Relaxed structures: amorphous Sb37Ge14S49

A learned potential made each cell by melting and quenching, and DFT then relaxed it at 0 K.

A cell of the glass, with its volume free (Ge14S48Sb36), relaxed in r2SCAN+rVV10:
98
Lattice="13.8875 0 0 0 13.8875 0 0 0 13.8875" pbc="T T T"
S 10.313 6.436 0.02
Sb 13.222 11.225 0.091
Sb 6.885 2.227 0.649
Sb 2.616 3.505 0.75
Ge 1.726 7.903 0.913
Sb 5.301 10.103 0.965
Sb 0.398 5.401 1.181
Sb 0.106 0.423 1.268
S 5.127 0.916 1.759
Sb 12.101 2.582 1.762
S 10.568 0.608 1.911
S 6.914 6.237 1.929
S 3.763 7.725 2.043
Sb 11.1 10.894 2.086
Sb 0.841 10.108 2.236
Ge 5.972 4.204 2.275
S 1.8 1.779 2.406
S 9.459 3.955 2.397
Sb 8.385 11.926 2.638
S 3.785 4.41 2.729
S 7.012 9.931 2.811
Sb 8.586 1.676 2.941
Sb 3.292 11.764 2.893
Sb 11.901 8.402 3.337
Ge 3.608 8.038 4.232
Sb 12.211 12.396 4.207
S 6.534 3.627 4.419
Sb 8.604 5.014 4.487
S 9.661 8.305 4.579
Sb 5.32 13.102 4.678
S 3.444 10.193 4.833
Sb 1.076 4.912 4.938
Sb 3.753 1.666 4.959
S 13.216 2.149 4.963
S 5.568 7.19 4.982
S 1.803 7.264 5.347
Sb 13.324 9.944 5.283
Sb 9.441 11.496 5.303
S 1.821 0.038 5.42
S 12.643 5.649 5.432
S 9.756 3.141 5.715
Ge 11.913 3.61 5.984
Sb 6.714 10.493 6.483
S 9.539 13.783 6.455
Sb 4.671 5.554 6.627
Sb 7.15 0.837 6.841
Ge 10.055 8.382 6.775
Ge 0.453 1.376 6.957
Sb 3.58 13.031 7.089
S 1.679 4.257 7.274
S 12.923 13.231 7.327
S 4.348 1.514 7.416
S 11.883 9.472 7.359
S 6.978 5.078 7.48
S 10.083 6.243 7.583
S 8.178 9.003 7.826
S 12.091 3.146 8.188
Sb 4.467 7.998 8.246
Ge 6.89 12.45 8.298
S 1.331 10.51 8.428
Sb 8.221 3.039 8.491
Sb 10.585 12.647 8.554
Ge 13.885 4.343 8.756
Ge 0.246 12.343 8.996
S 13.355 6.476 9.185
Ge 11.139 6.428 9.521
S 5.158 12.891 9.664
S 1.624 0.002 9.774
Sb 6.646 6.945 9.834
S 10.06 0.789 9.938
S 8.356 11.629 9.921
Sb 2.527 7.237 10.26
S 6.653 2.77 10.366
S 1.05 3.404 10.478
S 10.481 8.344 10.46
Sb 0.221 9.502 10.494
S 12.647 11.705 10.544
S 10.495 4.68 10.737
Ge 6.212 0.625 10.893
Sb 4.459 5.177 10.854
Sb 13.742 1.307 10.975
S 6.203 9.001 11.19
Sb 8.627 13.416 11.583
S 1.743 10.649 12.075
S 4.496 1.241 12.174
Sb 3.284 8.731 12.609
Ge 11.544 4.947 12.71
S 13.648 5.661 12.694
Ge 10.701 8.321 12.702
S 1.175 1.185 13.033
S 4.719 5.864 13.201
Ge 7.098 8.621 13.227
S 12.818 8.863 13.203
S 11.259 2.84 13.316
S 9.179 9.762 13.347
Sb 7.277 5.886 13.401
S 6.209 12.079 13.483
Sb 4.172 13.381 13.863

A cell of the glass, with its volume free (Ge14S50Sb38), relaxed in r2SCAN+rVV10:
102
Lattice="14.2157 0 0 0 14.2157 0 0 0 14.2157" pbc="T T T"
Ge 12.882 1.482 0.339
Sb 3.557 11.259 0.287
Sb 6.156 1.788 0.437
S 6.26 8.572 0.432
S 13.928 10.593 0.632
S 2.904 7.37 0.689
Ge 12.257 12.15 0.765
Sb 5.23 6.349 0.913
S 3.569 3.556 1.053
Sb 1.096 4.284 1.145
Sb 10.8 4.425 1.158
S 7.936 3.272 1.316
S 8.823 10.528 1.523
S 13.592 13.886 1.461
S 12.738 5.85 1.792
Ge 9.768 8.518 1.922
S 9.26 13.875 1.98
S 11.916 2.46 2.089
Sb 1.356 11.608 2.127
S 5.031 11.728 2.239
S 3.588 0.344 2.728
Sb 6.544 9.258 2.784
Ge 3.113 2.501 2.942
Ge 2.772 7.802 2.869
Sb 10.651 11.548 2.953
S 11.558 9.109 3.061
Sb 7.057 14.197 3.053
S 0.931 2.811 3.171
S 8.273 7.423 3.16
S 10.061 4.738 3.502
Sb 7.631 4.353 3.555
S 1.705 9.631 3.561
S 4.819 7.541 3.725
S 1.644 6.21 3.951
S 4.516 3.203 4.566
Sb 4.334 11.423 4.682
Sb 10.835 0.909 4.857
Sb 2.631 13.842 4.875
Sb 8.084 1.799 5.007
Sb 7.001 12.412 5.293
Sb 3.007 5.991 6.012
Sb 11.305 7.472 6.012
Sb 12.029 11.154 6.039
Sb 11.734 3.368 6.111
S 8.349 5.706 6.109
Sb 7.076 7.812 6.138
Sb 4.066 1.647 6.471
S 13.148 9.021 6.451
S 14.095 12.481 6.543
S 13.717 1.921 6.646
S 2.574 8.31 6.84
S 0.944 4.997 6.89
Sb 9.249 9.614 6.961
Sb 6.677 0.458 7.107
S 10.811 13.921 7.06
Ge 13.028 14.189 7.493
S 5.276 10.405 7.584
S 9.975 3.051 7.862
S 5.845 6.941 8.101
Ge 4.255 8.517 8.261
S 11.262 6.611 8.382
Sb 8.786 5.163 8.554
Sb 1.499 3.482 8.752
S 6.738 3.61 8.822
S 2.662 13.985 8.825
Sb 7.327 10.881 8.979
Ge 10.096 8.464 9.215
S 1.263 10.66 9.27
S 0.124 7.548 9.649
Sb 11.989 10.33 9.575
S 13.273 14.189 9.693
S 13.594 3.978 9.872
Ge 2.52 12.23 10.15
Ge 1.163 0.928 10.306
S 3.777 8.211 10.4
Sb 3.414 4.992 10.451
Sb 10.165 12.382 10.505
Ge 10.549 2.263 10.597
Sb 7.706 8.608 10.637
S 8.426 1.07 10.801
Ge 7.489 3.114 10.866
S 4.399 11.378 10.907
Ge 14.068 5.809 11.026
Sb 1.452 9.001 11.108
S 9.385 4.258 11.308
Sb 5.463 13.534 11.444
S 3.836 2.795 11.524
S 12.841 10.033 11.875
S 1.54 13.208 12.011
S 1.75 5.665 12.197
S 12.232 5.87 12.299
Sb 12.412 12.599 12.314
Sb 9.065 10.476 12.352
Ge 5.743 3.44 12.562
S 5.636 5.699 12.731
S 11.503 1.007 12.917
Sb 6.892 12.06 13.422
Sb 3.384 14.019 13.519
Sb 8.529 0.208 13.736
S 0.335 2.637 13.653
Sb 12.599 7.489 14.131
S 10.116 7.466 14.204

A cell of the glass, with its volume free (Ge14S48Sb36), relaxed in r2SCAN+rVV10:
98
Lattice="14.0879 0 0 0 14.0879 0 0 0 14.0879" pbc="T T T"
S 11.294 5.335 0.041
Sb 2.824 8.534 0.104
Sb 11.728 11.735 0.103
Ge 12.117 1.348 0.256
Sb 4.786 12.613 0.348
Sb 8.96 5.66 0.609
Sb 7.879 1.214 1.408
Sb 6.93 9.3 1.434
S 13.543 0.019 1.46
Sb 1.936 1.777 1.759
S 11.891 2.888 1.911
S 5.724 5.837 1.934
Ge 13.14 7.892 1.927
S 4.717 10.1 2.088
S 10.911 8.213 2.212
Sb 2.562 13.089 2.165
Ge 6.41 13.283 2.351
S 0.13 9.769 2.539
S 4.245 2.415 2.681
S 13.639 5.888 2.799
S 9.883 11.747 2.78
S 9.16 4.572 2.893
Ge 7.666 11.27 3.067
Sb 12.764 1.265 3.545
Sb 4.135 4.666 3.485
Ge 7.266 5.574 3.548
S 0.939 2.174 3.992
Sb 4.504 13.681 4.213
S 7.964 7.522 4.324
S 2.467 7.791 4.3
Sb 10.413 7.108 4.394
Sb 11.541 11.11 4.476
Sb 9.214 0.459 4.628
Ge 0.888 9.365 4.598
Sb 4.529 10.807 4.684
S 6.088 4.382 5.012
Sb 0.702 6.202 4.951
S 6.984 10.737 5.171
S 1.333 11.419 5.21
S 10.069 9.419 5.539
S 11.898 3.299 5.795
S 13.532 8.144 5.812
Sb 9.336 2.849 6.249
Sb 6.947 13.652 6.352
Sb 10.771 13.027 6.56
S 2.407 0.022 6.698
S 13.052 14.071 6.73
S 4.507 7.821 7.073
S 6.754 1.831 7.463
Ge 12.251 1.91 7.517
S 4.332 11.472 7.505
S 11.191 6.74 7.82
Sb 1.874 11.957 7.801
S 7.646 6.66 7.908
Sb 10.278 9.057 8.118
S 12.289 10.551 8.111
Sb 5.369 5.738 8.169
Sb 8.379 11.814 8.228
S 10.156 1.675 8.257
Ge 4.679 9.483 8.576
Sb 2.812 1.261 8.77
Sb 9.455 5.279 8.839
S 13.542 2.789 9.142
Sb 7.071 9.543 9.706
S 2.779 9.4 9.804
Sb 6.012 1.286 9.875
S 1.956 13.642 10.12
S 6.943 3.603 10.209
S 4.862 6.551 10.437
Ge 12.496 10.523 10.382
Sb 8.291 13.656 10.447
S 11.823 13.883 10.485
S 13.697 8.697 10.623
S 10.265 10.271 10.822
Ge 12.484 1.88 10.935
Sb 2.546 5.65 10.868
S 9.462 6.279 11.127
S 4.618 12.313 11.079
S 3.093 3.258 11.247
S 13.031 5.598 11.263
Ge 6.758 11.627 11.306
S 10.511 2.845 11.354
Ge 3.585 10.408 11.641
Ge 11.078 4.912 11.943
Sb 13.392 12.537 11.881
Ge 12.361 7.673 12.188
Sb 6.469 4.886 12.282
S 13.714 2.005 12.765
S 4.869 8.982 12.767
S 1.872 10.562 13.037
Sb 5.94 0.937 13.206
S 2.607 6.175 13.219
Sb 10.071 9.558 13.171
Sb 4.297 3.31 13.435
S 8.233 3.641 13.579
Sb 9.833 13.963 13.608
Sb 7.793 11.435 13.753
S 13.847 8.12 13.953

A cell of the glass, with its volume free (Ge14S50Sb38), relaxed in r2SCAN+rVV10:
102
Lattice="14.0742 0 0 0 14.0742 0 0 0 14.0742" pbc="T T T"
S 4.703 2.307 0.214
S 8.177 3.534 0.186
S 4.938 5.822 0.178
S 7.233 8.605 0.363
Sb 0.89 7.342 0.589
Sb 9.632 0.101 0.71
S 1.425 1.124 1.124
S 8.424 11.723 1.146
Sb 11.731 12.382 1.502
Ge 4.996 4.075 1.613
Sb 4.304 7.754 1.56
Sb 12.608 5.854 1.67
S 5.007 10.936 1.722
Sb 13.5 2.385 1.808
Sb 4.737 0.662 2.015
Sb 10.613 7.955 2.003
S 0.891 11.425 2.024
Ge 7.257 3.426 2.431
S 2.287 6.818 2.638
S 7.025 1.233 2.843
S 12.566 0.19 3.026
Sb 2.707 3.974 2.951
Ge 9.175 4.963 2.981
Sb 6.893 11.903 3.01
S 10.659 3.185 3.197
S 5.869 6.885 3.249
Sb 0.103 9.577 3.525
S 11.69 9.569 3.517
S 3.55 1.749 3.844
S 7.705 9.726 4.155
Sb 0.615 13.482 4.381
Sb 13.414 5.894 4.495
Sb 13.845 3.085 4.634
Ge 5.883 8.5 4.782
S 4.069 9.76 4.921
S 8.803 5.932 5.095
S 9.397 12.882 5.204
Sb 3.601 5.394 5.297
S 14.054 11.276 5.321
S 5.628 3.948 5.532
Sb 10.938 2.467 5.584
S 8.43 2.393 5.827
S 6.043 13.768 5.975
Ge 7.037 5.442 6.377
Ge 8.164 0.291 6.514
Sb 1.805 3.507 6.521
Sb 11.406 5.239 6.503
Sb 8.89 10.829 6.456
S 0.101 0.35 6.611
S 1.789 7.809 6.651
S 6.14 7.502 6.754
Sb 6.05 11.642 7.172
Sb 2.94 9.887 7.298
Sb 12.043 13.328 7.597
Sb 3.957 1.589 7.701
S 12.692 8.661 7.896
Sb 13.783 4.614 8.184
Ge 0.324 7.212 8.265
S 9.235 8.013 8.322
S 10.927 1.312 8.483
S 7.574 4.96 8.537
Sb 2.625 13.275 8.594
S 9.733 12.041 8.755
Ge 8.625 0.143 9.014
S 4.65 9.111 9.017
S 3.781 4.966 9.194
S 5.92 1.802 9.318
S 6.64 12.384 9.428
Sb 1.727 1.777 9.571
Ge 5.779 4.001 9.611
Sb 11.206 8.18 9.802
S 13.039 12.841 9.833
S 11.665 5.729 9.895
Sb 7.579 7.667 10.098
S 1.614 10.116 10.123
Ge 1.405 7.825 10.394
Ge 3.807 10.43 10.686
Sb 4.569 13.019 10.71
Sb 11.165 11.532 10.842
Sb 11.347 1.316 11.138
S 9.581 3.124 11.237
Sb 3.642 6.475 11.238
S 8.243 9.912 11.285
S 2.898 1.872 11.731
S 6.327 4.403 11.693
S 8.998 6.646 11.899
S 13.795 8.022 11.897
Sb 9.304 13.446 11.968
S 14.073 4.17 12.076
Ge 7.39 2.365 12.274
Sb 12.39 5.922 12.286
S 4.056 9.448 12.699
Sb 0.987 0.71 12.812
Ge 8.892 8.601 12.956
S 2.41 12.755 13.039
Sb 2.063 4.969 13.293
Ge 10.377 3.815 13.438
S 12.886 12.463 13.356
Sb 6.195 10.714 13.643
Sb 0.815 10.976 13.647
S 10.893 9.103 13.822
S 11.479 1.773 13.879

A cell of the glass, with its volume free (Ge14S48Sb36), relaxed in r2SCAN+rVV10:
98
Lattice="13.8412 0 0 0 13.8412 0 0 0 13.8412" pbc="T T T"
Ge 0.659 11.52 0.066
S 12.672 6.275 0.322
Sb 7.527 5.756 0.846
Sb 9.747 13.143 0.8
S 4.813 1.108 0.877
S 12.735 10.498 1.026
S 9.075 9.593 1.12
Sb 5.25 7.815 1.355
S 1.481 13.108 1.444
Sb 4.816 3.441 1.68
S 3.41 9.849 1.69
Ge 6.97 9.833 1.805
S 1.995 6.479 1.938
Sb 7.692 3.116 2.044
S 12.037 0.005 2.527
S 8.096 0.07 2.486
S 10.327 5.273 2.516
Sb 12.758 5.849 2.713
Ge 12.896 2.208 2.791
Ge 13.624 9.578 2.865
Sb 5.046 12.559 2.859
Ge 2.022 8.482 2.988
S 12.002 8.143 3.424
S 6.648 10.784 3.804
S 0.85 1.724 4.286
S 10.188 11.433 4.274
Ge 12.087 12.545 4.331
S 5.697 0.563 4.439
S 4.943 6.469 4.403
S 3.157 12.233 4.441
S 13.789 11.111 4.484
Ge 9.518 5.567 4.633
S 11.534 2.765 4.79
S 8.705 7.678 4.815
Sb 7.598 3.724 4.854
Sb 8.433 13.127 4.865
Sb 3.841 4.356 5.124
Sb 3.797 8.554 5.128
S 1.599 5.24 5.56
Ge 13.194 1.661 5.889
Ge 4.316 13.423 5.899
Sb 9.472 1.845 6.034
Sb 10.682 8.443 6.13
Sb 11.626 5.692 6.247
S 12.34 13.502 6.376
S 3.258 1.104 7.087
Sb 2.226 7.088 7.066
S 1.889 10.701 7.065
S 13.749 7.925 7.247
S 5.335 12.09 7.392
S 5.475 8.213 7.508
Sb 7.568 10.104 7.455
S 7.13 1.339 7.669
S 13.698 2.74 7.773
S 9.166 12.134 7.779
Sb 5.022 4.43 7.864
Sb 7.914 6.284 8.192
Ge 5.027 1.835 8.403
S 9.358 8.394 8.363
Ge 0.443 9.754 8.487
Sb 10.354 4.649 8.6
S 12.378 10.825 8.92
Sb 3.397 11.499 8.892
Sb 2.451 4.721 9.175
Sb 7.821 13.415 9.331
Sb 13.236 1.087 9.579
Sb 4.775 9.021 9.688
S 6.905 10.386 9.811
Sb 11.765 6.758 9.998
S 9.89 0.756 10.068
S 1.692 0.807 10.334
S 1.401 9.249 10.374
S 7.116 6.653 10.468
Ge 5.534 4.945 10.693
Ge 2.8 2.69 10.92
S 13.591 5.279 10.855
S 3.501 6.135 10.886
Sb 5.182 1.463 11.059
Sb 12.449 10.258 11.348
Sb 12.338 3.239 11.448
S 8.303 3.451 11.68
S 10.2 11.354 11.795
S 10.238 6.85 11.905
Sb 4.053 12.305 11.949
Ge 9.148 1.411 12.064
S 13.472 12.39 12.1
Sb 8.678 9.55 12.41
S 5.534 8.63 12.88
Sb 9.853 4.746 13.143
Sb 2.555 9.843 13.116
S 7.776 13.804 13.063
Sb 6.308 11.032 13.243
Sb 2.054 3.686 13.343
S 13.729 2.572 13.377
Sb 1.17 6.562 13.384
S 5.533 4.784 13.463
Sb 2.68 0.545 13.56
S 10.738 1.413 13.625

A cell of the glass, with its volume free (Ge14S50Sb38), relaxed in r2SCAN+rVV10:
102
Lattice="14.2878 0 0 0 14.2878 0 0 0 14.2878" pbc="T T T"
S 14.013 13.905 0.319
S 5.544 12.568 0.736
Ge 13.227 4.226 0.926
S 9.813 10.928 1.1
Sb 7.644 3.635 1.178
Sb 1.505 9.495 1.225
S 13.806 6.288 1.482
S 3.843 8.708 1.514
S 2.304 11.728 1.913
Sb 5.62 0.338 2.149
S 6.783 7.375 2.233
Sb 4.526 6.397 2.301
Sb 0.468 13.313 2.617
S 9.7 1.992 2.73
S 13.216 2.923 2.757
S 12.857 11.717 2.766
S 10.606 5.453 2.93
S 11.643 8.533 3.12
Sb 8.079 13.461 3.172
Ge 12.574 6.499 3.373
Ge 11.158 3.355 3.544
S 0.913 8.779 3.52
Ge 13.279 9.834 3.879
S 3.929 14.129 3.868
S 1.47 4.89 4.359
Sb 3.663 11.739 4.437
S 6.995 11.703 4.576
S 6.112 3.214 4.708
S 12.958 0.47 4.81
Sb 8.965 9.124 5.35
Sb 8.727 0.914 5.356
Ge 13.989 5.851 5.404
S 1.436 12.495 5.354
Sb 7.922 4.824 5.511
Sb 6.112 8.646 5.552
S 10.09 13.041 5.646
Sb 0.596 1.769 5.691
S 11.056 3.346 5.763
Sb 3.241 5.432 6.046
S 12.987 9.943 6.079
Sb 2.56 8.798 6.31
Sb 4.484 2.779 6.485
Ge 13.165 3.722 6.491
S 6.267 6.371 6.472
Ge 6.576 12.559 6.634
S 9.783 7.167 6.679
Sb 12.208 13.511 6.791
S 4.398 12.18 6.904
S 6.911 0.401 6.992
Sb 0.759 10.971 7.146
Sb 0.446 7.269 7.607
Sb 9.729 10.75 7.634
S 8.202 3.708 7.681
S 0.505 1.011 8.053
S 11.146 0.994 8.1
S 1.81 5.256 8.061
Sb 4.768 9.615 8.085
S 7.507 11.48 8.366
Ge 12.958 2.247 8.618
Sb 6.002 4.103 8.72
Ge 9.481 8.234 8.669
S 5.183 7.292 9.15
S 2.244 12.729 9.445
S 11.369 7.409 9.711
Sb 3.983 0.261 9.855
S 12.201 10.707 10.121
Sb 1.665 8.809 10.202
S 6.142 2.366 10.485
Sb 7.445 7.538 10.497
S 12.869 2.296 10.875
Sb 3.36 11.096 10.867
S 6.578 9.773 11.079
Sb 13.335 12.687 11.114
Sb 8.563 2.521 11.209
S 13.858 5.513 11.159
Sb 3.743 7.004 11.193
Sb 11.229 0.452 11.348
S 2.652 3.515 11.314
Ge 11.499 8.941 11.321
S 5.422 13.301 11.437
Sb 2.034 1.18 11.88
S 8.884 4.885 11.863
Ge 0.26 7.495 12.011
S 9.402 12.194 12.191
S 9.531 8.55 12.345
Ge 1.115 4.595 12.485
Sb 4.973 9.077 12.891
S 2.425 12.066 12.959
S 12.783 8.371 13.077
S 1.78 6.56 13.448
Ge 4.241 13.319 13.381
Sb 8.306 10.461 13.485
S 3.562 1.081 13.835
Sb 8.05 1.317 13.777
S 11.585 3.946 13.75
Sb 13.321 11.677 13.781
Sb 6.899 7.192 14.019
Ge 10.753 12.487 14.04
Sb 5.23 4.892 14.105
S 0.639 3.206 14.156
Sb 9.619 5.406 14.186
Sb 10.946 0.905 14.273
